Relaxed structures: CaFI on ZrSe2

In the stack, the two sheets are strained by up to about 3% to share a cell.

The stack (Ca24F24I24Se30Zr15), relaxed in r2SCAN+rVV10:
117
Lattice="11.3323 0 0 -5.6662 16.6775 0 0 0 26.609" pbc="T T F"
Se 1.889 1.12 7.011
Se 5.662 1.122 7.008
Se 9.447 1.123 7.007
Se 0.001 4.456 7.009
Se 3.775 4.455 7.009
Se 7.554 4.46 7.007
Se -1.888 7.795 7.01
Se 1.888 7.79 7.007
Se 5.666 7.794 7.009
Se -3.778 11.13 7.012
Se -0.003 11.127 7.008
Se 3.779 11.126 7.007
Se -1.891 14.462 7.011
Se 1.887 14.462 7.004
Se 5.669 14.462 7.01
Zr 0 0.001 8.567
Zr 3.777 0.001 8.569
Zr 7.554 0 8.558
Zr 1.888 3.335 8.57
Zr 5.665 3.338 8.565
Zr 9.445 3.338 8.564
Zr 0.002 6.671 8.567
Zr 3.778 6.67 8.567
Zr 7.556 6.672 8.565
Zr -1.889 10.008 8.569
Zr 1.887 10.004 8.562
Zr 5.664 10.007 8.568
Zr -3.777 13.342 8.571
Zr 0 13.341 8.565
Zr 3.778 13.341 8.562
Se -0.004 2.214 10.129
Se 3.779 2.213 10.132
Se 7.556 2.221 10.107
Se 1.889 5.544 10.127
Se 5.668 5.553 10.124
Se 9.441 5.555 10.122
Se 0.004 8.882 10.123
Se 3.774 8.88 10.119
Se 7.555 8.891 10.129
Se -1.886 12.222 10.133
Se 1.89 12.215 10.105
Se 5.662 12.22 10.129
Se -3.778 15.557 10.138
Se 0.006 15.557 10.117
Se 3.77 15.557 10.11
I 7.39 1.55 13.782
I 1.729 1.558 13.758
I -1.102 4.333 13.763
I 4.555 4.337 13.759
I 1.726 7.128 13.76
I 7.393 7.113 13.759
I -1.111 9.903 13.764
I 4.564 9.906 13.768
I -3.937 12.678 13.761
I 1.724 12.687 13.787
I -1.117 15.456 13.772
I 4.57 15.456 13.78
Ca 4.558 1.559 15.425
Ca 10.228 1.56 15.426
Ca 1.727 4.338 15.423
Ca 7.393 4.34 15.425
Ca -1.106 7.12 15.423
Ca 4.56 7.119 15.423
Ca 1.727 9.898 15.426
Ca 7.394 9.9 15.423
Ca -1.108 12.678 15.425
Ca 4.562 12.678 15.426
Ca -3.938 15.457 15.424
Ca 1.726 15.458 15.429
F 0.311 0.17 16.693
F 3.143 0.17 16.693
F 5.975 0.169 16.694
F 8.81 0.169 16.694
F 0.311 2.949 16.693
F 3.143 2.949 16.692
F 5.976 2.95 16.692
F 8.809 2.95 16.693
F 0.31 5.729 16.691
F 3.143 5.729 16.691
F 5.976 5.729 16.692
F 8.81 5.729 16.692
F -2.523 8.508 16.692
F 0.31 8.508 16.692
F 3.143 8.508 16.692
F 5.976 8.508 16.692
F -2.523 11.288 16.693
F 0.309 11.287 16.693
F 3.143 11.287 16.693
F 5.977 11.288 16.693
F -2.524 14.067 16.694
F 0.309 14.068 16.694
F 3.144 14.068 16.694
F 5.977 14.067 16.694
Ca 1.727 1.559 17.962
Ca 7.393 1.559 17.961
Ca -1.106 4.339 17.962
Ca 4.56 4.339 17.962
Ca 1.727 7.119 17.962
Ca 7.393 7.119 17.962
Ca -1.106 9.899 17.961
Ca 4.561 9.899 17.961
Ca -3.939 12.678 17.961
Ca 1.727 12.678 17.961
Ca -1.106 15.457 17.961
Ca 4.561 15.457 17.961
I 4.559 1.56 19.618
I 10.226 1.56 19.618
I 1.726 4.34 19.618
I 7.392 4.34 19.618
I -1.107 7.119 19.618
I 4.559 7.119 19.618
I 1.726 9.899 19.618
I 7.392 9.899 19.618
I -1.107 12.678 19.618
I 4.559 12.678 19.618
I -3.94 15.458 19.618
I 1.726 15.458 19.618
